Relaxed structures from a DFT study of Mn on Zr's site in free-standing monolayer 1T-ZrSe2

They can include metastable forms and reference structures, such as a clean host or a free molecule. Learned potentials proposed many of the starting structures, and made any amorphous part.

A slab (MnSe128Zr63, net moment 3 μB), relaxed in r2SCAN+rVV10:
192
Lattice="30.3431 0 0 -15.1715 26.2779 0 0 0 19" pbc="T T F"
Se 5.657 1.084 7.942
Se 9.466 1.083 7.941
Se 13.27 1.084 7.936
Se 17.071 1.085 7.934
Se 20.876 1.084 7.936
Se 24.687 1.085 7.937
Se 3.765 4.356 7.944
Se 7.573 4.37 7.929
Se 11.372 4.37 7.921
Se 15.171 4.371 7.918
Se 18.97 4.371 7.918
Se 22.771 4.372 7.927
Se 26.58 4.358 7.943
Se 5.669 7.652 7.936
Se 9.472 7.659 7.915
Se 13.272 7.662 7.909
Se 17.071 7.662 7.908
Se 20.871 7.66 7.916
Se 24.675 7.654 7.939
Se 3.78 10.943 7.947
Se 7.573 10.945 7.921
Se 11.375 10.949 7.909
Se 18.97 10.95 7.911
Se 22.771 10.948 7.927
Se 15.171 10.951 7.908
Se -5.68 14.237 7.943
Se 5.68 14.235 7.934
Se 9.477 14.239 7.914
Se 13.274 14.239 7.906
Se 17.07 14.239 7.908
Se 20.868 14.241 7.921
Se -7.58 17.529 7.941
Se 3.787 17.522 7.947
Se 7.581 17.528 7.93
Se 11.378 17.539 7.914
Se 15.173 17.533 7.907
Se 18.968 17.539 7.921
Se -9.483 20.818 7.947
Se 5.689 20.808 7.946
Se 9.485 20.819 7.937
Se 13.282 20.842 7.92
Se 17.064 20.842 7.924
Se -11.382 24.095 7.947
Se 3.797 24.083 7.948
Se 7.596 24.089 7.948
Se 11.384 24.096 7.942
Se 1.769 1.024 8.017
Se 28.576 1.025 8.015
Se 0 4.375 7.959
Se -1.886 7.654 7.963
Se 1.886 7.653 7.962
Se -3.781 10.945 7.952
Se -0.001 10.943 7.961
Se -1.893 14.234 7.958
Se 1.89 14.233 7.954
Se -3.789 17.522 7.956
Se -0.002 17.52 7.96
Se -5.69 20.808 7.956
Se -1.898 20.802 7.96
Se 1.894 20.803 7.955
Se -7.596 24.088 7.956
Se -3.799 24.083 7.954
Se -0.002 24.082 7.951
Se 15.173 24.241 8.007
Mn 0 0 9.514
Zr 3.755 0 9.517
Zr 7.569 0 9.513
Zr 11.373 0 9.509
Zr 15.172 0 9.505
Zr 18.971 0 9.503
Zr 22.775 0 9.506
Zr 26.588 0 9.513
Zr -1.878 3.252 9.522
Zr 1.877 3.252 9.523
Zr 5.671 3.274 9.5
Zr 9.472 3.282 9.491
Zr 13.272 3.284 9.488
Zr 17.071 3.284 9.486
Zr 20.87 3.282 9.488
Zr 24.671 3.275 9.496
Zr 0 6.549 9.537
Zr -3.784 6.554 9.515
Zr 3.784 6.554 9.514
Zr 7.579 6.562 9.487
Zr 11.375 6.568 9.475
Zr 15.171 6.569 9.472
Zr 18.968 6.567 9.474
Zr 22.764 6.563 9.488
Zr -5.686 9.849 9.503
Zr -1.894 9.845 9.528
Zr 1.894 9.845 9.525
Zr 5.686 9.849 9.498
Zr 9.48 9.852 9.476
Zr 13.274 9.855 9.473
Zr 17.069 9.855 9.472
Zr 20.863 9.852 9.479
Zr -7.586 13.139 9.493
Zr -3.792 13.136 9.517
Zr 0 13.135 9.526
Zr 3.792 13.136 9.509
Zr 7.586 13.139 9.484
Zr 11.379 13.142 9.472
Zr 15.172 13.143 9.472
Zr 18.964 13.142 9.474
Zr -9.485 16.429 9.49
Zr -5.692 16.426 9.512
Zr -1.897 16.423 9.526
Zr 1.897 16.423 9.52
Zr 5.692 16.426 9.5
Zr 9.485 16.429 9.48
Zr 13.278 16.433 9.467
Zr 17.065 16.433 9.47
Zr -11.387 19.723 9.495
Zr -7.593 19.715 9.515
Zr -3.796 19.71 9.525
Zr 0 19.709 9.526
Zr 3.796 19.71 9.516
Zr 7.593 19.715 9.503
Zr 11.387 19.723 9.487
Zr 15.171 19.729 9.475
Zr -13.294 23.026 9.506
Zr -9.5 23.003 9.523
Zr -5.699 22.995 9.524
Zr -1.9 22.994 9.521
Zr 1.899 22.994 9.517
Zr 5.699 22.996 9.514
Zr 9.499 23.003 9.515
Zr 13.294 23.026 9.504
Se 0 2.039 11.022
Se 9.482 5.476 11.05
Se 13.275 5.48 11.043
Se 17.069 5.479 11.042
Se 20.86 5.475 11.048
Se 11.379 8.759 11.039
Se 15.172 8.76 11.037
Se 18.962 8.759 11.039
Se 9.487 12.044 11.041
Se 13.276 12.046 11.037
Se 17.066 12.046 11.037
Se 20.853 12.042 11.046
Se 11.385 15.332 11.037
Se 15.17 15.335 11.035
Se 18.955 15.33 11.042
Se 13.281 18.618 11.04
Se 17.059 18.618 11.044
Se -13.404 25.252 11.014
Se 13.402 25.252 11.012
Se 3.792 2.186 11.082
Se 7.579 2.193 11.065
Se 11.375 2.198 11.06
Se 15.172 2.198 11.057
Se 18.969 2.197 11.056
Se 22.764 2.192 11.061
Se 26.55 2.185 11.079
Se -1.893 5.444 11.093
Se 1.894 5.444 11.093
Se 5.691 5.467 11.064
Se 24.652 5.466 11.064
Se -3.798 8.745 11.079
Se 3.799 8.747 11.076
Se 0.001 8.753 11.094
Se 7.591 8.756 11.051
Se 22.751 8.754 11.054
Se -5.698 12.039 11.069
Se -1.9 12.041 11.088
Se 1.903 12.042 11.084
Se 5.699 12.04 11.061
Se -7.598 15.328 11.063
Se -3.8 15.327 11.082
Se 0.002 15.328 11.088
Se 3.802 15.327 11.074
Se 7.597 15.328 11.052
Se -9.5 18.617 11.063
Se -5.698 18.613 11.082
Se -1.898 18.614 11.09
Se 1.902 18.614 11.085
Se 5.7 18.612 11.07
Se 9.498 18.617 11.053
Se -11.404 21.914 11.076
Se -7.596 21.9 11.084
Se -3.797 21.902 11.088
Se 0.002 21.903 11.086
Se 3.799 21.901 11.08
Se 7.596 21.899 11.074
Se 11.402 21.913 11.07
Se 15.17 21.896 11.063
Se -9.512 25.191 11.086
Se -5.702 25.192 11.079
Se -1.899 25.191 11.076
Se 1.901 25.191 11.073
Se 5.703 25.19 11.071
Se 9.511 25.189 11.079

A slab (MnSe72Zr35, charge -1, net moment 4 μB), relaxed in rev-vdW-DF2:
108
Lattice="22.6628 0 0 -11.3314 19.6266 0 0 0 19" pbc="T T F"
Se 16.959 1.089 7.831
Se 20.794 1.078 7.815
Se 18.867 4.394 7.831
Se 9.425 1.074 7.925
Se 13.206 1.077 7.895
Se 3.766 4.333 7.917
Se 7.538 4.349 7.908
Se 0.038 4.369 7.872
Se 11.313 4.362 7.886
Se 15.088 4.373 7.854
Se -1.879 7.642 7.913
Se 1.885 7.631 7.926
Se 5.645 7.633 7.915
Se 9.428 7.641 7.895
Se 13.21 7.648 7.886
Se 17.001 7.652 7.894
Se -3.769 10.92 7.94
Se 0.007 10.905 7.945
Se 3.769 10.909 7.935
Se 7.544 10.922 7.916
Se 11.334 10.924 7.909
Se 15.113 10.927 7.925
Se 1.89 14.168 7.946
Se 5.665 14.18 7.928
Se 9.462 14.199 7.919
Se -0.01 17.431 7.941
Se 3.774 17.433 7.915
Se 7.567 17.408 7.875
Se 1.813 0.986 8.014
Se 5.614 1.042 7.97
Se -5.656 14.196 7.974
Se -1.886 14.173 7.965
Se 13.235 14.245 7.972
Se -7.556 17.446 8.028
Se -3.79 17.426 7.974
Se 11.383 17.563 8.017
Zr 18.926 0.044 9.338
Zr 20.76 3.214 9.337
Zr 16.988 3.279 9.406
Zr 15.109 6.553 9.45
Mn 0.002 -0.002 9.501
Zr 7.533 0.007 9.522
Zr 11.331 0 9.5
Zr 1.833 3.176 9.497
Zr 5.627 3.25 9.493
Zr 9.423 3.272 9.485
Zr 13.211 3.265 9.45
Zr -3.759 6.528 9.476
Zr 0.003 6.5 9.506
Zr 3.756 6.505 9.5
Zr 7.538 6.539 9.473
Zr 11.329 6.544 9.464
Zr -5.666 9.813 9.499
Zr -1.879 9.798 9.515
Zr 1.894 9.799 9.528
Zr 5.666 9.814 9.501
Zr 9.437 9.828 9.473
Zr 13.21 9.831 9.486
Zr 0.003 13.083 9.537
Zr 3.793 13.087 9.529
Zr 7.577 13.122 9.501
Zr 11.328 13.128 9.495
Zr 15.092 13.1 9.523
Zr 1.906 16.355 9.516
Zr 5.701 16.375 9.507
Zr 9.494 16.454 9.502
Zr 3.798 19.62 9.479
Zr -3.779 13.076 9.55
Zr -5.66 16.352 9.592
Zr -1.883 16.362 9.55
Zr -9.431 16.411 9.661
Zr -7.598 19.585 9.66
Se -0.051 2.063 10.982
Se 15.123 2.201 11.025
Se 18.889 2.179 10.971
Se -1.905 5.382 11.027
Se 16.987 5.429 11.025
Se 13.217 5.454 11.035
Se 5.717 18.585 11.03
Se 9.519 18.64 10.985
Se 3.765 2.217 11.125
Se 7.557 2.193 11.085
Se 11.342 2.196 11.06
Se 1.869 5.426 11.081
Se 5.666 5.447 11.073
Se 9.441 5.458 11.055
Se -3.782 8.699 11.075
Se -0.003 8.702 11.091
Se 3.787 8.705 11.086
Se 7.563 8.718 11.066
Se 11.325 8.721 11.056
Se 15.101 8.706 11.06
Se -5.671 11.975 11.105
Se -1.88 11.978 11.114
Se 1.903 11.985 11.107
Se 5.686 11.994 11.087
Se 9.447 11.996 11.075
Se 13.211 11.985 11.087
Se -3.756 15.253 11.145
Se 0.018 15.265 11.115
Se 3.794 15.278 11.093
Se 7.567 15.295 11.084
Se 11.295 15.257 11.128
Se -1.875 18.55 11.105
Se 1.906 18.552 11.075
Se -7.536 15.233 11.169
Se -9.463 18.548 11.185
Se -5.629 18.537 11.168

A slab (MnSe128Zr63, charge -1, net moment 4 μB), relaxed in r2SCAN+rVV10:
192
Lattice="30.3431 0 0 -15.1715 26.2779 0 0 0 19" pbc="T T F"
Se 24.609 1.101 7.841
Se 28.428 1.106 7.793
Se 26.523 4.415 7.841
Se 13.268 1.092 7.947
Se 17.06 1.095 7.932
Se 20.848 1.092 7.908
Se 3.783 4.346 7.945
Se 0.039 4.379 7.882
Se 11.368 4.376 7.949
Se 15.161 4.382 7.939
Se 18.947 4.387 7.917
Se 22.729 4.396 7.877
Se -1.888 7.665 7.916
Se 1.898 7.654 7.936
Se 5.678 7.653 7.947
Se 9.473 7.661 7.948
Se 13.266 7.667 7.946
Se 17.056 7.672 7.937
Se 20.845 7.676 7.917
Se 24.65 7.677 7.908
Se 0.006 10.944 7.94
Se 3.791 10.943 7.948
Se 7.58 10.948 7.95
Se -3.789 10.951 7.932
Se 11.373 10.952 7.948
Se 15.165 10.956 7.946
Se 18.957 10.958 7.94
Se 22.753 10.956 7.932
Se -5.688 14.236 7.943
Se -1.892 14.231 7.944
Se 1.901 14.23 7.949
Se 9.481 14.24 7.95
Se 13.274 14.243 7.948
Se 17.066 14.245 7.95
Se 20.859 14.241 7.948
Se -3.791 17.518 7.949
Se 0.006 17.515 7.947
Se 3.798 17.517 7.949
Se 7.59 17.523 7.948
Se 11.383 17.534 7.947
Se -1.895 20.801 7.949
Se 1.902 20.801 7.944
Se 5.696 20.801 7.94
Se 9.492 20.807 7.936
Se 13.3 20.828 7.945
Se -0.001 24.085 7.943
Se 3.793 24.084 7.931
Se 7.589 24.081 7.916
Se 11.399 24.054 7.881
Se 1.833 0.991 8.033
Se 5.64 1.051 8.002
Se 9.469 1.085 7.96
Se 7.573 4.364 7.953
Se 5.69 14.234 7.952
Se -7.585 17.526 7.957
Se 15.179 17.538 7.954
Se 18.966 17.534 7.962
Se -9.479 20.822 7.988
Se -5.692 20.805 7.966
Se 17.081 20.868 8.003
Se -7.601 24.075 7.988
Se -3.799 24.083 7.957
Se 15.23 24.195 8.033
Se -11.381 24.089 8.051
Zr 26.603 0.042 9.325
Zr 28.438 3.218 9.325
Zr 24.655 3.285 9.405
Mn 0 0 9.505
Zr 7.559 0.001 9.532
Zr 11.368 -0.002 9.519
Zr 15.172 0 9.505
Zr 18.975 0.002 9.487
Zr 22.784 -0.001 9.468
Zr 1.841 3.189 9.501
Zr 5.653 3.256 9.514
Zr 9.463 3.278 9.518
Zr 13.266 3.282 9.508
Zr 17.066 3.284 9.494
Zr 20.863 3.281 9.461
Zr -3.778 6.547 9.468
Zr -0.007 6.525 9.493
Zr 3.766 6.522 9.506
Zr 7.564 6.554 9.507
Zr 11.366 6.566 9.511
Zr 15.166 6.57 9.505
Zr 18.965 6.569 9.49
Zr 22.762 6.57 9.46
Zr -5.686 9.844 9.487
Zr -1.892 9.835 9.494
Zr 1.894 9.828 9.511
Zr 5.679 9.836 9.512
Zr 9.473 9.85 9.51
Zr 13.269 9.858 9.51
Zr 17.064 9.858 9.505
Zr 20.86 9.856 9.494
Zr -7.586 13.139 9.505
Zr -3.791 13.13 9.506
Zr 0.003 13.127 9.51
Zr 3.795 13.129 9.517
Zr 7.586 13.139 9.514
Zr 11.377 13.149 9.511
Zr 18.962 13.148 9.51
Zr 15.169 13.151 9.511
Zr -9.486 16.434 9.52
Zr -5.689 16.422 9.514
Zr -1.893 16.419 9.51
Zr 1.903 16.42 9.514
Zr 5.699 16.427 9.517
Zr 9.493 16.442 9.512
Zr 17.064 16.444 9.519
Zr 13.278 16.45 9.507
Zr -11.393 19.731 9.534
Zr -7.591 19.709 9.539
Zr -3.794 19.709 9.516
Zr 0.005 19.708 9.51
Zr 3.805 19.712 9.51
Zr 7.608 19.723 9.511
Zr 11.406 19.755 9.505
Zr 15.178 19.754 9.515
Zr -5.692 22.997 9.538
Zr -1.895 22.994 9.513
Zr 1.905 22.996 9.505
Zr 5.708 23 9.494
Zr 9.517 23.021 9.492
Zr 13.329 23.09 9.501
Zr -9.485 22.995 9.591
Zr -13.268 23.06 9.674
Zr -11.433 26.237 9.673
Se 26.551 2.189 10.947
Se -0.061 2.084 10.968
Se 18.974 2.196 11.047
Se 22.773 2.204 11.01
Se -1.912 5.408 10.999
Se 20.866 5.472 11.035
Se 24.65 5.453 11.01
Se -3.797 8.74 11.046
Se 22.757 8.748 11.047
Se 5.704 25.196 11.046
Se 9.532 25.229 10.999
Se 13.336 25.289 10.968
Se 3.771 2.221 11.121
Se 7.58 2.193 11.09
Se 11.378 2.191 11.079
Se 15.175 2.192 11.067
Se 1.87 5.446 11.062
Se 5.677 5.467 11.076
Se 9.474 5.473 11.077
Se 13.272 5.475 11.072
Se 17.07 5.475 11.061
Se -0.009 8.737 11.059
Se 3.786 8.74 11.071
Se 7.581 8.751 11.075
Se 11.374 8.759 11.075
Se 15.169 8.76 11.072
Se 18.965 8.758 11.061
Se -5.69 12.034 11.063
Se -1.897 12.031 11.067
Se 1.895 12.033 11.074
Se 5.69 12.036 11.077
Se 9.483 12.044 11.076
Se 13.273 12.048 11.076
Se 17.066 12.046 11.073
Se 20.861 12.04 11.068
Se -7.582 15.323 11.077
Se -3.788 15.321 11.073
Se 0.003 15.323 11.074
Se 3.797 15.326 11.078
Se 7.593 15.332 11.077
Se 11.383 15.337 11.075
Se 15.168 15.337 11.078
Se 18.963 15.329 11.08
Se -9.478 18.604 11.095
Se -5.677 18.604 11.087
Se -1.888 18.609 11.075
Se 1.903 18.614 11.074
Se 5.699 18.62 11.074
Se 9.496 18.629 11.071
Se 13.276 18.628 11.076
Se 17.062 18.617 11.092
Se -7.558 21.883 11.121
Se -3.778 21.892 11.087
Se 0.009 21.898 11.073
Se 3.804 21.906 11.066
Se 7.601 21.918 11.059
Se 11.39 21.935 11.061
Se 15.134 21.902 11.122
Se -5.679 25.184 11.094
Se -1.89 25.183 11.076
Se 1.905 25.188 11.063
Se -11.35 21.865 11.157
Se -13.258 25.173 11.207
Se -9.439 25.175 11.157

A slab (MnSe72Zr35, charge -2, net moment 5 μB), relaxed in rev-vdW-DF2:
108
Lattice="22.6628 0 0 -11.3314 19.6266 0 0 0 19" pbc="T T F"
Se 5.655 1.08 7.899
Se 9.439 1.071 7.905
Se 13.223 1.072 7.906
Se 17.008 1.08 7.898
Se 0 4.375 7.924
Se 3.761 4.358 7.901
Se 7.548 4.359 7.885
Se 11.332 4.356 7.879
Se 15.115 4.358 7.884
Se 18.901 4.358 7.9
Se -1.876 7.639 7.941
Se 1.875 7.639 7.941
Se 5.647 7.638 7.907
Se 9.437 7.635 7.879
Se 13.225 7.636 7.88
Se 17.016 7.639 7.907
Se -3.763 10.911 7.944
Se 3.763 10.91 7.943
Se 7.539 10.915 7.905
Se 11.332 10.91 7.883
Se 15.123 10.916 7.908
Se -5.655 14.182 7.939
Se 5.654 14.182 7.936
Se 9.439 14.189 7.896
Se 13.225 14.19 7.899
Se -7.542 17.44 7.921
Se -3.778 17.431 7.938
Se 0 17.43 7.942
Se 3.778 17.433 7.936
Se 7.543 17.44 7.919
Se 1.831 1.059 7.955
Se 20.833 1.059 7.954
Se 0 10.905 7.961
Se -1.888 14.173 7.959
Se 1.886 14.174 7.958
Se 11.332 17.51 7.951
Mn -0.001 -0.002 9.5
Zr 3.711 -0.002 9.501
Zr 7.517 0.001 9.498
Zr 11.332 0 9.499
Zr 15.147 0 9.499
Zr 18.952 0.002 9.497
Zr -1.854 3.216 9.503
Zr 1.856 3.213 9.502
Zr 5.641 3.256 9.463
Zr 9.434 3.263 9.458
Zr 13.229 3.262 9.459
Zr 17.021 3.259 9.463
Zr -3.758 6.51 9.501
Zr 0.002 6.515 9.54
Zr 3.759 6.509 9.502
Zr 7.541 6.539 9.46
Zr 11.332 6.542 9.458
Zr 15.121 6.54 9.459
Zr -5.666 9.813 9.501
Zr -1.893 9.801 9.542
Zr 1.892 9.802 9.543
Zr 5.665 9.814 9.5
Zr 9.438 9.824 9.458
Zr 13.223 9.826 9.46
Zr -7.573 13.118 9.502
Zr -3.789 13.088 9.541
Zr 0 13.084 9.541
Zr 3.79 13.088 9.538
Zr 7.573 13.117 9.496
Zr 11.33 13.11 9.462
Zr -5.69 16.37 9.537
Zr -1.898 16.365 9.539
Zr 1.896 16.365 9.539
Zr 5.689 16.371 9.533
Zr 9.474 16.413 9.498
Zr 13.185 16.411 9.498
Se 0 2.115 11.048
Se 9.444 5.452 11.04
Se 13.218 5.453 11.04
Se 11.33 8.721 11.04
Se -9.501 18.569 11.046
Se 9.499 18.568 11.045
Se 3.789 2.187 11.08
Se 7.554 2.194 11.061
Se 11.331 2.196 11.056
Se 15.109 2.194 11.061
Se 18.874 2.186 11.079
Se -1.894 5.437 11.103
Se 1.893 5.438 11.104
Se 5.678 5.444 11.063
Se 16.985 5.444 11.062
Se -3.792 8.711 11.095
Se 0 8.717 11.118
Se 3.793 8.711 11.095
Se 7.568 8.716 11.056
Se 15.095 8.715 11.057
Se -5.684 11.987 11.094
Se -1.893 11.992 11.121
Se 1.894 11.992 11.12
Se 5.684 11.988 11.092
Se 9.455 11.988 11.059
Se 13.206 11.988 11.061
Se -7.57 15.269 11.101
Se -3.783 15.269 11.116
Se 0.001 15.271 11.119
Se 3.784 15.269 11.113
Se 7.57 15.269 11.097
Se 11.331 15.252 11.077
Se -5.677 18.548 11.1
Se 5.676 18.547 11.099
Se -1.892 18.556 11.092
Se 1.892 18.555 11.092

A slab (MnSe128Zr63, charge -2, net moment 5 μB), relaxed in r2SCAN+rVV10:
192
Lattice="30.3431 0 0 -15.1715 26.2779 0 0 0 19" pbc="T T F"
Se 1.913 1.105 7.93
Se 5.694 1.088 7.926
Se 9.483 1.087 7.928
Se 13.276 1.088 7.928
Se 17.068 1.089 7.929
Se 20.86 1.088 7.931
Se 24.648 1.088 7.929
Se 28.429 1.105 7.931
Se 0 4.39 7.938
Se 3.789 4.388 7.927
Se 7.587 4.381 7.915
Se 11.379 4.378 7.917
Se 15.172 4.378 7.918
Se 18.965 4.378 7.919
Se 22.756 4.381 7.918
Se 26.553 4.388 7.929
Se -1.887 7.666 7.949
Se 1.886 7.666 7.948
Se 5.683 7.67 7.93
Se 9.48 7.666 7.917
Se 13.275 7.664 7.916
Se 17.069 7.664 7.918
Se 20.863 7.665 7.919
Se 24.66 7.669 7.931
Se 15.172 10.949 7.917
Se 18.966 10.95 7.918
Se -3.786 10.95 7.944
Se 3.785 10.951 7.943
Se 7.58 10.953 7.929
Se 11.377 10.95 7.918
Se 22.763 10.952 7.93
Se -5.683 14.237 7.941
Se -1.895 14.234 7.949
Se 1.895 14.234 7.95
Se 5.683 14.237 7.942
Se 9.476 14.237 7.929
Se 13.273 14.235 7.917
Se 17.07 14.234 7.917
Se 20.867 14.236 7.928
Se -7.58 17.524 7.941
Se -3.792 17.519 7.948
Se 0 17.518 7.949
Se 3.792 17.52 7.949
Se 7.58 17.524 7.943
Se 11.371 17.521 7.929
Se 15.171 17.517 7.915
Se 18.972 17.521 7.928
Se -9.477 20.811 7.946
Se -5.69 20.803 7.949
Se -1.896 20.802 7.947
Se 1.897 20.802 7.949
Se 9.476 20.812 7.948
Se 13.266 20.802 7.927
Se 17.076 20.802 7.926
Se -11.37 24.083 7.936
Se -7.59 24.079 7.945
Se -3.795 24.081 7.941
Se 0 24.081 7.94
Se 3.796 24.081 7.943
Se 7.59 24.079 7.949
Se 11.369 24.083 7.938
Se 15.171 24.068 7.93
Se 0 10.949 7.953
Se 5.69 20.804 7.952
Mn 0 0 9.51
Zr 3.696 0 9.503
Zr 7.535 0 9.5
Zr 11.358 0 9.496
Zr 15.172 0 9.496
Zr 18.986 0 9.498
Zr 22.808 0 9.502
Zr 26.646 0.001 9.506
Zr -1.849 3.201 9.505
Zr 1.848 3.201 9.505
Zr 5.655 3.265 9.469
Zr 9.462 3.274 9.479
Zr 13.268 3.28 9.481
Zr 17.074 3.28 9.482
Zr 20.88 3.274 9.483
Zr 24.686 3.266 9.471
Zr -3.767 6.526 9.503
Zr 0 6.531 9.536
Zr 3.768 6.525 9.502
Zr 7.566 6.557 9.48
Zr 11.368 6.564 9.479
Zr 15.171 6.567 9.48
Zr 18.974 6.564 9.481
Zr 22.776 6.558 9.482
Zr -5.679 9.836 9.499
Zr -1.896 9.832 9.518
Zr 1.896 9.832 9.518
Zr 5.679 9.836 9.498
Zr 9.475 9.851 9.481
Zr 13.273 9.855 9.479
Zr 17.07 9.855 9.48
Zr 20.868 9.851 9.482
Zr -7.586 13.139 9.496
Zr -3.794 13.131 9.513
Zr 0 13.127 9.516
Zr 3.794 13.131 9.513
Zr 7.586 13.139 9.497
Zr 11.378 13.147 9.481
Zr 18.965 13.147 9.481
Zr 15.172 13.151 9.479
Zr -9.493 16.442 9.496
Zr -5.697 16.427 9.511
Zr -1.899 16.422 9.514
Zr 1.898 16.422 9.515
Zr 5.697 16.427 9.513
Zr 9.493 16.442 9.498
Zr 13.276 16.446 9.48
Zr 17.067 16.447 9.479
Zr -7.605 19.72 9.515
Zr -3.803 19.714 9.513
Zr 0 19.711 9.514
Zr 3.803 19.714 9.515
Zr 7.605 19.72 9.517
Zr 15.172 19.747 9.468
Zr -11.404 19.753 9.499
Zr 11.404 19.752 9.501
Zr -9.515 23.013 9.533
Zr -5.709 23.004 9.515
Zr -1.903 22.998 9.511
Zr 1.903 22.998 9.512
Zr 5.709 23.003 9.518
Zr 9.515 23.012 9.536
Zr -13.324 23.076 9.504
Zr 13.323 23.077 9.504
Se 9.483 5.475 11.044
Se 13.274 5.476 11.045
Se 17.067 5.476 11.046
Se 20.86 5.475 11.047
Se 11.38 8.758 11.045
Se 15.171 8.759 11.045
Se 18.963 8.759 11.046
Se 13.277 12.043 11.045
Se 17.066 12.044 11.045
Se 15.172 15.328 11.044
Se 0 2.211 11.08
Se 3.804 2.195 11.07
Se 7.584 2.199 11.053
Se 11.378 2.197 11.052
Se 15.171 2.196 11.052
Se 18.965 2.197 11.054
Se 22.759 2.199 11.056
Se 26.54 2.196 11.071
Se -1.906 5.478 11.079
Se 1.906 5.478 11.079
Se 5.697 5.468 11.054
Se 24.646 5.468 11.056
Se -3.801 8.76 11.07
Se 0 8.764 11.085
Se 3.801 8.759 11.069
Se 7.592 8.755 11.053
Se 22.751 8.755 11.054
Se -5.696 12.042 11.066
Se -1.899 12.045 11.079
Se 1.898 12.045 11.079
Se 5.696 12.042 11.066
Se 9.488 12.04 11.052
Se 20.855 12.041 11.052
Se -7.591 15.325 11.064
Se -3.795 15.328 11.075
Se 0 15.329 11.078
Se 3.795 15.328 11.077
Se 7.591 15.324 11.065
Se 11.386 15.326 11.053
Se 18.958 15.326 11.052
Se -9.486 18.607 11.067
Se -5.69 18.612 11.076
Se -1.897 18.614 11.076
Se 1.896 18.614 11.077
Se 5.689 18.611 11.078
Se 9.486 18.606 11.069
Se 13.285 18.61 11.053
Se 17.059 18.61 11.053
Se -11.38 21.888 11.076
Se -7.581 21.896 11.082
Se -3.791 21.9 11.076
Se 0 21.901 11.075
Se 3.791 21.9 11.078
Se 7.581 21.896 11.085
Se 11.381 21.888 11.078
Se 15.172 21.886 11.069
Se -13.256 25.172 11.079
Se -9.474 25.189 11.076
Se -5.685 25.19 11.067
Se -1.896 25.189 11.064
Se 1.895 25.189 11.065
Se 5.685 25.19 11.07
Se 9.474 25.189 11.079
Se 13.256 25.171 11.08
